Relaxed structures from a DFT study of Ti at the coincidence interface of Cu(001) with TiN(001)

They can include metastable forms and reference structures, such as a clean host or a free molecule. Learned potentials proposed many of the starting structures, and made any amorphous part.

A periodic cell (Cu104N36Ti37), relaxed in r2SCAN with the first 31 atoms held:
177
Lattice="-7.5849 5.0566 0 -5.0566 -7.5849 0 3.7924 -2.5283 23.6599" pbc="T T T"
Ti -2.956 -7.203 19.231
Ti -5.434 -5.484 19.231
N -3.381 -5.057 19.236
Ti -1.305 -4.626 19.229
Ti -8.009 -3.838 19.235
Ti -3.754 -2.96 19.229
N -1.678 -2.529 19.236
Ti 0.374 -2.102 19.231
N 2.525 -1.682 19.234
Ti -2.104 -0.383 19.231
N -0.001 -0.001 19.191
Ti -4.635 1.309 19.235
N -2.529 1.681 19.234
N -0.866 -6.723 19.313
N 0.861 -4.191 19.315
N -5.921 -3.395 19.315
Ti -6.322 -1.265 19.269
N -4.193 -0.863 19.313
Cu -1.182 -6.408 21.412
Cu 1.172 -3.877 21.412
Cu -6.232 -3.709 21.412
Cu -3.877 -1.178 21.412
Cu -6.346 -6.317 21.674
Cu -3.788 -6.297 21.678
Cu -1.272 -1.289 21.678
Cu 1.286 -1.269 21.674
Cu -1.25 -8.886 21.751
Cu -3.756 -3.778 21.751
Cu -1.303 -3.808 21.751
Cu -3.809 1.3 21.751
Cu -6.322 -1.265 21.855
Cu -5.041 -6.355 1.544
Cu -10.088 -3.83 1.535
Cu -7.561 -3.823 1.538
Cu -7.554 -1.314 1.546
Cu -5.022 1.227 1.534
Cu -2.5 1.237 1.537
Cu -7.548 3.766 1.539
Cu -5.021 -3.836 1.558
Cu -2.5 -3.825 1.555
Cu -10.074 -1.288 1.559
Cu -5.027 -1.288 1.551
Cu -2.512 -1.305 1.56
Cu -7.564 1.24 1.557
Cu -6.291 -5.104 3.33
Cu -3.755 -5.108 3.343
Cu -11.334 -2.576 3.324
Cu -8.81 -2.592 3.338
Cu -6.275 -2.583 3.336
Cu -1.218 -2.566 3.343
Cu -8.793 -0.051 3.337
Cu -1.229 -0.05 3.33
Cu -6.274 -0.049 3.328
Cu -3.745 -0.038 3.339
Cu -6.275 2.479 3.317
Cu -3.754 2.479 3.329
Cu -3.751 -2.575 3.351
Cu -5.024 -6.392 5.106
Cu -10.078 -3.887 5.124
Cu -7.544 -3.875 5.13
Cu -5.019 -3.873 5.121
Cu -2.452 -3.859 5.106
Cu -10.067 -1.342 5.101
Cu -7.512 -1.332 5.108
Cu -4.996 -1.317 5.119
Cu -2.456 -1.304 5.136
Cu 0.075 -1.322 5.114
Cu -7.498 1.215 5.114
Cu -5.005 1.214 5.118
Cu -2.481 1.219 5.132
Cu -8.818 -2.614 6.829
Cu -3.713 -2.619 6.839
Cu -3.738 -7.725 6.924
Cu -3.744 -5.193 6.853
Cu -6.251 -2.627 6.892
Cu -1.113 -2.576 6.884
Cu -8.737 -0.068 6.855
Cu -6.225 -0.047 6.911
Cu -3.733 -0.032 6.901
Cu -1.17 -0.009 6.917
Cu -6.303 -5.145 6.969
Cu -6.225 2.429 7.028
Cu -3.786 2.422 6.977
Cu -2.391 -3.879 8.489
Cu -2.439 -1.254 8.493
Cu -2.445 -6.486 8.56
Cu -4.887 -3.983 8.642
Cu -7.699 -3.808 8.579
Cu -7.448 -1.27 8.582
Cu -4.95 -1.504 8.681
Cu 0.106 -1.349 8.748
Cu -4.962 -6.436 8.782
Cu -4.985 0.996 8.802
Cu -7.462 1.197 8.959
Cu -2.462 1.373 9.066
Cu -10.078 -4.119 9.261
Cu -6.29 -3.048 10.24
Cu -3.364 -5.075 10.261
Cu -1.675 -2.531 10.284
Cu -8.683 -2.117 10.376
Cu -3.574 -0.449 10.4
Cu -1.1 -0.194 10.503
Cu -3.588 -7.438 10.736
Ti -6.233 -0.769 10.921
Cu -5.677 -5.396 10.963
Cu -1.057 -4.735 11.011
Cu -8.128 -4.372 10.966
Cu -4.012 -2.819 10.978
Cu 0.624 -2.254 10.992
Cu -4.812 1.486 11.127
N -2.99 -7.151 12.946
N -6.326 -1.182 12.898
N -5.513 -5.447 12.981
Ti -3.392 -5.04 12.958
N -1.308 -4.604 13.002
Ti -10.117 -4.142 13.002
N -8.046 -3.78 12.981
Ti -5.952 -3.363 12.95
N -3.816 -2.927 12.988
Ti -1.725 -2.481 12.959
N 0.402 -2.094 13.001
Ti -8.489 -1.68 12.971
Ti -4.167 -0.813 13.021
N -2.124 -0.396 12.992
Ti -0.039 0.01 13.004
Ti -2.539 1.646 13.018
Ti -6.811 0.93 13.062
N -4.641 1.304 13.058
N -5.074 -7.566 15.032
N -7.596 -5.882 15.043
N -3.394 -5.042 15.018
N -10.131 -4.191 15.04
N -5.922 -3.347 15.034
N -1.709 -2.512 15.028
N -8.443 -1.667 15.04
Ti -6.338 -1.244 15.012
Ti -2.964 -7.139 15.078
Ti -5.491 -5.444 15.066
Ti -1.298 -4.624 15.08
Ti -8.017 -3.774 15.075
Ti -3.822 -2.939 15.074
Ti 0.401 -2.089 15.086
N -4.237 -0.829 15.07
Ti -2.128 -0.415 15.104
N -6.765 0.857 15.086
Ti -4.658 1.282 15.084
Ti -2.535 -9.256 17.162
Ti -5.064 -7.576 17.155
N -2.954 -7.156 17.188
Ti -0.843 -6.735 17.182
Ti -7.588 -5.894 17.163
N -5.483 -5.464 17.184
Ti -3.375 -5.053 17.159
N -1.274 -4.628 17.191
Ti 0.829 -4.218 17.187
N -8.011 -3.782 17.195
Ti -5.914 -3.353 17.184
N -3.806 -2.943 17.189
Ti -1.702 -2.514 17.166
N 0.409 -2.101 17.191
N -6.331 -1.257 17.213
Ti -4.232 -0.843 17.184
N -2.119 -0.413 17.201
N -4.648 1.271 17.203
Cu -2.501 -7.577 23.394
Cu 0.02 -7.629 23.429
Cu -5.066 -5.06 23.396
Cu -2.49 -5.106 23.43
Cu -0.014 -5.075 23.432
Cu -7.54 -5.05 23.431
Cu 0.037 -2.56 23.391
Cu 2.505 -2.567 23.431
Cu -5.019 -2.54 23.428
Cu -2.535 -2.518 23.44
Cu -5.045 0.006 23.431
Cu -2.532 -0.041 23.391
Cu 0.013 -0.017 23.418

A periodic cell (Cu104N36Ti37), relaxed in r2SCAN with the first 31 atoms held:
177
Lattice="-7.5849 5.0566 0 -5.0566 -7.5849 0 3.7924 -2.5283 23.6599" pbc="T T T"
Ti -2.956 -7.203 19.231
Ti -5.434 -5.484 19.231
N -3.381 -5.057 19.236
Ti -1.305 -4.626 19.229
Ti -8.009 -3.838 19.235
Ti -3.754 -2.96 19.229
N -1.678 -2.529 19.236
Ti 0.374 -2.102 19.231
N 2.525 -1.682 19.234
Ti -2.104 -0.383 19.231
N -0.001 -0.001 19.191
Ti -4.635 1.309 19.235
N -2.529 1.681 19.234
N -0.866 -6.723 19.313
N 0.861 -4.191 19.315
N -5.921 -3.395 19.315
Ti -6.322 -1.265 19.269
N -4.193 -0.863 19.313
Cu -1.182 -6.408 21.412
Cu 1.172 -3.877 21.412
Cu -6.232 -3.709 21.412
Cu -3.877 -1.178 21.412
Cu -6.346 -6.317 21.674
Cu -3.788 -6.297 21.678
Cu -1.272 -1.289 21.678
Cu 1.286 -1.269 21.674
Cu -1.25 -8.886 21.751
Cu -3.756 -3.778 21.751
Cu -1.303 -3.808 21.751
Cu -3.809 1.3 21.751
Cu -6.322 -1.265 21.855
Cu -5.022 -6.343 1.547
Cu -10.073 -3.814 1.539
Cu -7.546 -3.808 1.541
Cu -7.538 -1.292 1.545
Cu -5.008 1.243 1.536
Cu -2.483 1.248 1.542
Cu -7.533 3.778 1.54
Cu -5.003 -3.82 1.56
Cu -2.481 -3.812 1.553
Cu -10.057 -1.271 1.564
Cu -5.013 -1.274 1.555
Cu -2.496 -1.292 1.564
Cu -7.548 1.255 1.563
Cu -8.787 -5.083 3.327
Cu -6.259 -5.083 3.328
Cu -11.313 -2.552 3.328
Cu -8.786 -2.557 3.333
Cu -6.254 -2.56 3.335
Cu -6.257 -0.023 3.332
Cu -3.721 -0.021 3.341
Cu -1.199 -0.037 3.334
Cu -6.256 2.504 3.328
Cu -3.724 -5.084 3.352
Cu -3.722 -2.564 3.351
Cu -1.194 -2.551 3.352
Cu -8.775 -0.023 3.358
Cu -4.986 -6.36 5.112
Cu -10.038 -3.838 5.112
Cu -7.507 -3.839 5.12
Cu -4.989 -3.839 5.125
Cu -2.425 -3.826 5.149
Cu -10.037 -1.311 5.122
Cu -7.484 -1.301 5.112
Cu -4.971 -1.302 5.103
Cu -2.424 -1.296 5.138
Cu 0.103 -1.293 5.13
Cu -7.468 1.246 5.144
Cu -4.977 1.24 5.107
Cu -2.433 1.241 5.114
Cu -3.687 -0.029 6.844
Cu -3.709 -7.675 6.931
Cu -3.721 -5.142 6.878
Cu -8.779 -2.589 6.853
Cu -6.228 -2.587 6.914
Cu -3.721 -2.572 6.882
Cu -1.063 -2.535 6.933
Cu -8.681 -0.042 6.894
Cu -6.177 -0.033 6.93
Cu -1.146 0.036 6.935
Cu -3.702 2.459 6.914
Cu -6.252 -5.098 6.966
Cu -6.143 2.489 7.017
Cu -2.371 -3.837 8.495
Cu -2.444 -1.206 8.518
Cu -2.407 -6.437 8.574
Cu -7.685 -3.821 8.615
Cu -7.432 -1.293 8.637
Cu -4.915 -3.9 8.698
Cu -4.728 1.088 8.703
Cu -4.892 -6.365 8.792
Cu -4.957 -1.406 8.774
Cu 0.122 -1.261 8.764
Cu -2.315 1.381 9.044
Ti -7.226 1.253 9.07
Cu -10.116 -4.09 9.317
Cu -3.343 -5.013 10.26
Cu -6.333 -2.93 10.308
Cu -1.67 -2.503 10.287
Cu -8.71 -2.143 10.39
Cu -3.562 -0.364 10.443
Cu -1.092 -0.144 10.527
Cu -3.575 -7.349 10.792
Cu -8.133 -4.427 10.949
Cu -6.291 -0.632 10.854
Cu -5.665 -5.319 10.966
Cu -1.052 -4.742 11.01
Cu -4.015 -2.781 10.96
Cu 0.551 -2.102 11.084
Cu -4.985 1.505 11.053
N -3.005 -7.158 12.947
N -5.523 -5.464 12.99
Ti -3.397 -5.071 12.96
N -1.306 -4.633 13.002
Ti -10.123 -4.144 12.997
N -8.054 -3.797 12.969
Ti -5.957 -3.343 12.978
N -3.838 -2.93 12.969
Ti -1.739 -2.476 12.951
N 0.385 -2.084 13.04
Ti -8.43 -1.678 12.983
N -6.351 -1.238 12.983
Ti -4.276 -0.828 13.003
N -2.139 -0.406 12.999
Ti -0.054 0.016 13.023
Ti -6.792 0.868 13.026
N -4.674 1.279 13.016
Ti -2.559 1.611 13.003
N -3.398 -5.049 15.015
N -5.928 -3.36 15.042
N -1.722 -2.52 15.022
N -8.452 -1.678 15.042
N -0.026 0.012 15.04
N -2.556 1.691 15.036
N -5.08 3.386 15.034
Ti -2.967 -7.147 15.077
Ti -5.506 -5.453 15.071
Ti -1.3 -4.62 15.075
Ti -8.023 -3.794 15.067
Ti -3.823 -2.951 15.066
Ti 0.391 -2.101 15.079
Ti -6.351 -1.255 15.099
N -4.247 -0.837 15.054
Ti -2.146 -0.423 15.099
N -6.772 0.851 15.069
Ti -4.669 1.285 15.075
Ti -2.538 -9.259 17.162
N -2.96 -7.16 17.188
Ti -0.848 -6.738 17.184
N -5.486 -5.471 17.185
Ti -3.378 -5.059 17.156
N -1.277 -4.632 17.191
Ti 0.826 -4.22 17.187
N -8.016 -3.787 17.195
Ti -5.916 -3.36 17.184
N -3.809 -2.947 17.189
Ti -1.707 -2.518 17.164
N 0.406 -2.105 17.191
N -6.334 -1.261 17.225
Ti -4.232 -0.844 17.186
N -2.124 -0.418 17.2
Ti -0.013 0.004 17.156
N -4.652 1.267 17.198
Ti -2.538 1.684 17.158
Cu -5.034 -7.594 23.421
Cu -2.493 -7.57 23.396
Cu 0.027 -7.623 23.432
Cu -5.06 -5.052 23.397
Cu -2.483 -5.099 23.432
Cu -0.004 -5.066 23.432
Cu -7.53 -5.041 23.43
Cu 0.044 -2.554 23.393
Cu 2.514 -2.559 23.434
Cu -5.009 -2.531 23.429
Cu -2.526 -2.509 23.439
Cu -5.038 0.012 23.431
Cu -2.525 -0.033 23.395

A periodic cell (Cu104N36Ti37), relaxed in r2SCAN with the first 31 atoms held:
177
Lattice="-7.5849 5.0566 0 -5.0566 -7.5849 0 3.7924 -2.5283 23.6599" pbc="T T T"
Ti -2.956 -7.203 19.231
Ti -5.434 -5.484 19.231
N -3.381 -5.057 19.236
Ti -1.305 -4.626 19.229
Ti -8.009 -3.838 19.235
Ti -3.754 -2.96 19.229
N -1.678 -2.529 19.236
Ti 0.374 -2.102 19.231
N 2.525 -1.682 19.234
Ti -2.104 -0.383 19.231
N -0.001 -0.001 19.191
Ti -4.635 1.309 19.235
N -2.529 1.681 19.234
N -0.866 -6.723 19.313
N 0.861 -4.191 19.315
N -5.921 -3.395 19.315
Ti -6.322 -1.265 19.269
N -4.193 -0.863 19.313
Cu -1.182 -6.408 21.412
Cu 1.172 -3.877 21.412
Cu -6.232 -3.709 21.412
Cu -3.877 -1.178 21.412
Cu -6.346 -6.317 21.674
Cu -3.788 -6.297 21.678
Cu -1.272 -1.289 21.678
Cu 1.286 -1.269 21.674
Cu -1.25 -8.886 21.751
Cu -3.756 -3.778 21.751
Cu -1.303 -3.808 21.751
Cu -3.809 1.3 21.751
Cu -6.322 -1.265 21.855
Cu -5.055 -6.325 1.54
Cu -10.107 -3.796 1.531
Cu -7.58 -3.786 1.535
Cu -7.573 -1.274 1.545
Cu -5.046 -1.248 1.542
Cu -5.042 1.263 1.533
Cu -2.519 1.273 1.529
Cu -7.565 3.8 1.539
Cu -5.041 -3.799 1.556
Cu -2.519 -3.787 1.551
Cu -10.088 -1.253 1.556
Cu -2.53 -1.269 1.555
Cu -7.579 1.277 1.554
Cu -8.835 -5.055 3.321
Cu -6.315 -5.057 3.318
Cu -3.777 -5.058 3.333
Cu -11.354 -2.522 3.324
Cu -8.84 -2.537 3.331
Cu -6.302 -2.523 3.325
Cu -3.784 -2.517 3.341
Cu -1.248 -2.516 3.333
Cu -8.825 0.004 3.339
Cu -6.3 0.006 3.328
Cu -3.77 0.015 3.334
Cu -1.257 0.005 3.322
Cu -6.297 2.533 3.321
Cu -5.047 -6.319 5.096
Cu -10.091 -3.804 5.12
Cu -7.564 -3.805 5.104
Cu -5.059 -3.801 5.099
Cu -2.51 -3.781 5.1
Cu -10.095 -1.265 5.12
Cu -7.56 -1.271 5.1
Cu -5.034 -1.247 5.114
Cu -2.497 -1.242 5.127
Cu 0.032 -1.25 5.094
Cu -7.544 1.284 5.1
Cu -5.028 1.285 5.121
Cu -2.508 1.285 5.129
Cu -3.77 -7.621 6.899
Cu -3.825 -5.064 6.864
Cu -6.284 -2.556 6.884
Cu -8.805 -2.549 6.862
Cu -3.787 -2.534 6.851
Cu -1.191 -2.503 6.877
Cu -8.803 0.041 6.851
Cu -6.289 0.026 6.888
Cu -3.782 0.058 6.91
Cu -1.2 0.056 6.898
Cu -8.829 -5.053 6.98
Cu -6.322 -5.069 6.963
Cu -6.284 2.536 6.95
Cu -2.463 -6.316 8.479
Cu -2.477 -1.166 8.482
Cu -2.562 -3.752 8.556
Cu -7.496 -1.196 8.606
Cu -7.594 -3.742 8.665
Cu -5.007 -1.399 8.673
Cu -4.991 -6.376 8.75
Cu -5.036 -3.903 8.784
Cu 0.089 -1.298 8.752
Cu -7.661 1.257 8.814
Cu -10.049 -3.76 8.899
Ti -5.079 1.256 8.874
Cu -2.478 1.411 9.06
Cu -3.375 -5.167 10.28
Cu -1.633 -2.415 10.279
Cu -6.353 -2.643 10.395
Cu -8.832 -2.029 10.359
Cu -3.611 -0.513 10.419
Cu -1.154 -0.079 10.508
Cu -3.699 -7.53 10.597
Cu -6.297 -0.221 10.563
Cu -5.71 -5.222 10.927
Cu 0.753 -2.439 10.893
Cu -1.091 -4.662 10.985
Cu -8.124 -4.268 10.982
Cu -3.956 -2.93 10.962
Cu -4.64 1.463 11.221
Ti -1.701 -2.481 12.946
N -2.976 -7.179 12.956
N -5.501 -5.475 12.968
Ti -3.377 -5.098 12.956
N -1.263 -4.642 12.979
Ti -10.133 -4.148 13.017
N -8.034 -3.805 12.987
Ti -5.929 -3.354 13
N -3.815 -2.947 12.973
N 0.422 -2.123 12.968
Ti -8.387 -1.692 12.966
N -6.328 -1.259 13.001
Ti -4.276 -0.853 12.999
N -2.109 -0.418 12.988
Ti -0.012 -0.013 12.987
Ti -6.751 0.833 13.041
Ti -2.509 1.61 13.019
N -4.63 1.257 13.128
N -3.378 -5.06 15.012
N -1.697 -2.532 15.015
N -8.434 -1.687 15.044
N -0.007 -0.003 15.023
N -2.527 1.682 15.046
N -5.067 3.376 15.045
Ti -2.947 -7.151 15.077
Ti -5.477 -5.474 15.066
Ti -1.285 -4.639 15.065
Ti -8.016 -3.799 15.069
N -5.908 -3.375 15.051
Ti -3.794 -2.96 15.063
Ti 0.406 -2.113 15.07
Ti -6.334 -1.269 15.112
N -4.224 -0.855 15.06
Ti -2.123 -0.435 15.088
N -6.756 0.84 15.074
Ti -4.639 1.265 15.101
Ti -2.536 -9.26 17.162
N -2.951 -7.165 17.19
Ti -0.839 -6.743 17.185
N -5.477 -5.477 17.184
Ti -3.37 -5.066 17.153
N -1.269 -4.636 17.188
Ti 0.832 -4.223 17.188
N -8.007 -3.792 17.197
Ti -5.906 -3.366 17.183
N -3.799 -2.953 17.188
Ti -1.695 -2.52 17.159
N 0.413 -2.109 17.188
N -6.326 -1.267 17.235
Ti -4.223 -0.852 17.193
N -2.114 -0.423 17.196
Ti -0.005 -0.004 17.153
N -4.642 1.262 17.209
Ti -2.522 1.678 17.164
Cu -5.053 -7.583 23.416
Cu -2.508 -7.56 23.391
Cu 0.008 -7.609 23.43
Cu -2.502 -5.087 23.431
Cu -0.022 -5.059 23.428
Cu -7.545 -5.031 23.428
Cu -5.076 -5.041 23.391
Cu 2.498 -2.551 23.428
Cu -5.027 -2.522 23.429
Cu -2.546 -2.498 23.433
Cu 0.028 -2.542 23.39
Cu -5.056 0.025 23.427
Cu -2.541 -0.024 23.391

A slab (Cu104N36Ti37, net moment 1.6 μB), relaxed in r2SCAN with the first 31 atoms held:
177
Lattice="-7.5849 5.0566 0 -5.0566 -7.5849 0 0 0 35.75" pbc="T T F"
Ti -5.434 -5.484 12.796
N -3.381 -5.057 12.801
Ti -8.009 -3.838 12.8
Ti -3.754 -2.96 12.795
Ti -10.541 -2.147 12.797
Ti -6.322 -1.265 12.835
Ti -2.104 -0.383 12.797
N -0.001 -0.001 12.756
Ti -8.89 0.43 12.795
Ti -4.635 1.309 12.8
N -2.529 1.681 12.799
N -9.263 2.527 12.801
Ti -7.211 2.954 12.796
N -5.06 3.374 12.799
N -5.921 -3.395 12.881
N -8.451 -1.667 12.879
N -4.193 -0.863 12.879
N -6.724 0.865 12.881
Cu -6.232 -3.709 14.977
Cu -8.767 -1.352 14.977
Cu -3.877 -1.178 14.977
Cu -6.413 1.179 14.977
Cu -6.346 -6.317 15.24
Cu -1.272 -1.289 15.243
Cu -11.373 -1.241 15.243
Cu -6.299 3.787 15.24
Cu -8.835 -3.83 15.317
Cu -3.756 -3.778 15.316
Cu -8.888 1.248 15.316
Cu -3.809 1.3 15.317
Cu -6.322 -1.265 15.42
N -5.481 -5.48 6.498
N -8.008 -3.792 6.499
N -3.796 -2.951 6.499
N -10.537 -2.107 6.498
N -6.323 -1.265 6.51
N -2.108 -0.423 6.498
N -8.849 0.42 6.499
N -4.637 1.261 6.5
N -7.164 2.949 6.497
Ti -1.691 -2.53 6.649
Ti -10.955 0 6.649
Ti -0.002 -0.001 6.64
Ti -2.531 1.688 6.649
Ti -5.058 3.367 6.649
Ti -5.899 -3.368 6.661
Ti -8.425 -1.689 6.661
Ti -4.22 -0.842 6.661
Ti -6.746 0.838 6.661
N -5.9 -3.369 8.628
N -1.689 -2.529 8.605
N -8.426 -1.688 8.629
N -4.219 -0.843 8.629
N -10.956 -0.002 8.605
N -0.002 -0.001 8.594
N -6.745 0.838 8.628
N -2.53 1.686 8.606
N -5.059 3.368 8.606
Ti -5.478 -5.475 8.655
Ti -8.005 -3.792 8.66
Ti -3.796 -2.948 8.66
Ti -10.532 -2.11 8.656
Ti -6.323 -1.265 8.675
Ti -2.114 -0.421 8.656
Ti -8.85 0.417 8.66
Ti -4.64 1.262 8.66
Ti -7.167 2.944 8.655
Ti -5.904 -3.371 10.73
Ti -1.688 -2.526 10.706
Ti -8.428 -1.686 10.731
Ti -4.218 -0.844 10.731
Ti -10.957 -0.004 10.706
Ti -0.002 -0.001 10.709
Ti -6.742 0.841 10.73
Ti -2.529 1.685 10.707
Ti -5.06 3.369 10.707
N -5.477 -5.478 10.764
N -8.006 -3.791 10.775
N -3.797 -2.949 10.774
N -10.535 -2.111 10.765
N -6.323 -1.265 10.804
N -2.111 -0.42 10.765
N -8.849 0.419 10.773
N -4.639 1.261 10.776
N -7.169 2.948 10.764
Cu -7.554 -5.036 17.001
Cu -5.081 -5.043 16.962
Cu -7.583 -2.554 16.998
Cu -10.1 -2.506 16.962
Cu -5.033 -2.526 16.998
Cu -2.551 -2.498 17.001
Cu -10.094 -0.033 17
Cu -7.611 -0.004 16.999
Cu -5.061 0.024 17.001
Cu -2.545 -0.024 16.962
Cu -0.002 -0.001 16.988
Cu -7.564 2.513 16.962
Cu -5.09 2.505 17.001
Cu -6.325 -6.327 18.77
Cu -8.861 -3.797 18.777
Cu -6.312 -3.789 18.788
Cu -3.791 -3.805 18.776
Cu -11.386 -1.262 18.768
Cu -8.847 -1.275 18.786
Cu -6.322 -1.267 18.784
Cu -3.798 -1.255 18.79
Cu -1.261 -1.268 18.772
Cu -8.854 1.275 18.777
Cu -6.334 1.258 18.788
Cu -3.782 1.266 18.778
Cu -6.319 3.797 18.769
Cu -7.583 -5.055 20.573
Cu -5.06 -5.064 20.572
Cu -10.122 -2.526 20.568
Cu -7.591 -2.534 20.572
Cu -5.052 -2.533 20.575
Cu -2.532 -2.53 20.571
Cu -10.114 -0.007 20.569
Cu -7.596 -0.001 20.573
Cu -5.059 0.005 20.572
Cu -2.523 -0.003 20.572
Cu -7.582 2.534 20.57
Cu -5.059 2.527 20.568
Cu -7.583 5.056 20.566
Cu -6.327 -1.265 22.346
Cu -6.317 -6.328 22.359
Cu -8.858 -3.791 22.358
Cu -6.322 -3.791 22.359
Cu -3.789 -3.802 22.36
Cu -11.378 -1.269 22.367
Cu -8.856 -1.269 22.366
Cu -3.792 -1.265 22.354
Cu -1.259 -1.267 22.355
Cu -8.854 1.264 22.352
Cu -6.325 1.268 22.357
Cu -3.793 1.266 22.353
Cu -6.32 3.794 22.366
Cu -7.589 -5.057 24.133
Cu -5.057 -5.064 24.145
Cu -7.586 -2.524 24.149
Cu -5.051 -2.527 24.134
Cu -2.521 -2.527 24.146
Cu -7.594 0.003 24.14
Cu -5.061 -0.002 24.134
Cu -2.528 -0.005 24.139
Cu -10.117 -2.529 24.167
Cu -10.109 -0.001 24.157
Cu -7.59 2.525 24.151
Cu -5.065 2.524 24.153
Cu -7.587 5.049 24.159
Cu -6.339 -6.316 25.937
Cu -8.858 -3.788 25.939
Cu -6.309 -3.797 25.917
Cu -3.783 -3.793 25.929
Cu -6.314 -1.262 25.918
Cu -3.783 -1.265 25.935
Cu -6.345 1.244 25.937
Cu -3.8 1.249 25.921
Cu -11.372 -1.276 25.959
Cu -8.862 -1.269 25.977
Cu -1.258 -1.251 25.957
Cu -8.855 1.27 25.963
Cu -6.315 3.798 25.977
Cu -7.636 -5.012 27.686
Cu -5.121 -5.028 27.673
Cu -7.455 -2.522 27.671
Cu -4.986 -2.548 27.675
Cu -2.49 -2.478 27.694
Cu -5.092 -0.067 27.679
Cu -7.618 -0.019 27.702
Cu -2.58 0.036 27.687
Cu -0.078 0.007 27.745
Cu -10.14 0.077 27.746
Cu -5.06 2.4 27.671
Cu -7.552 2.54 27.706
Ti -10.037 -2.605 27.967
Cu -11.524 -1.128 29.355
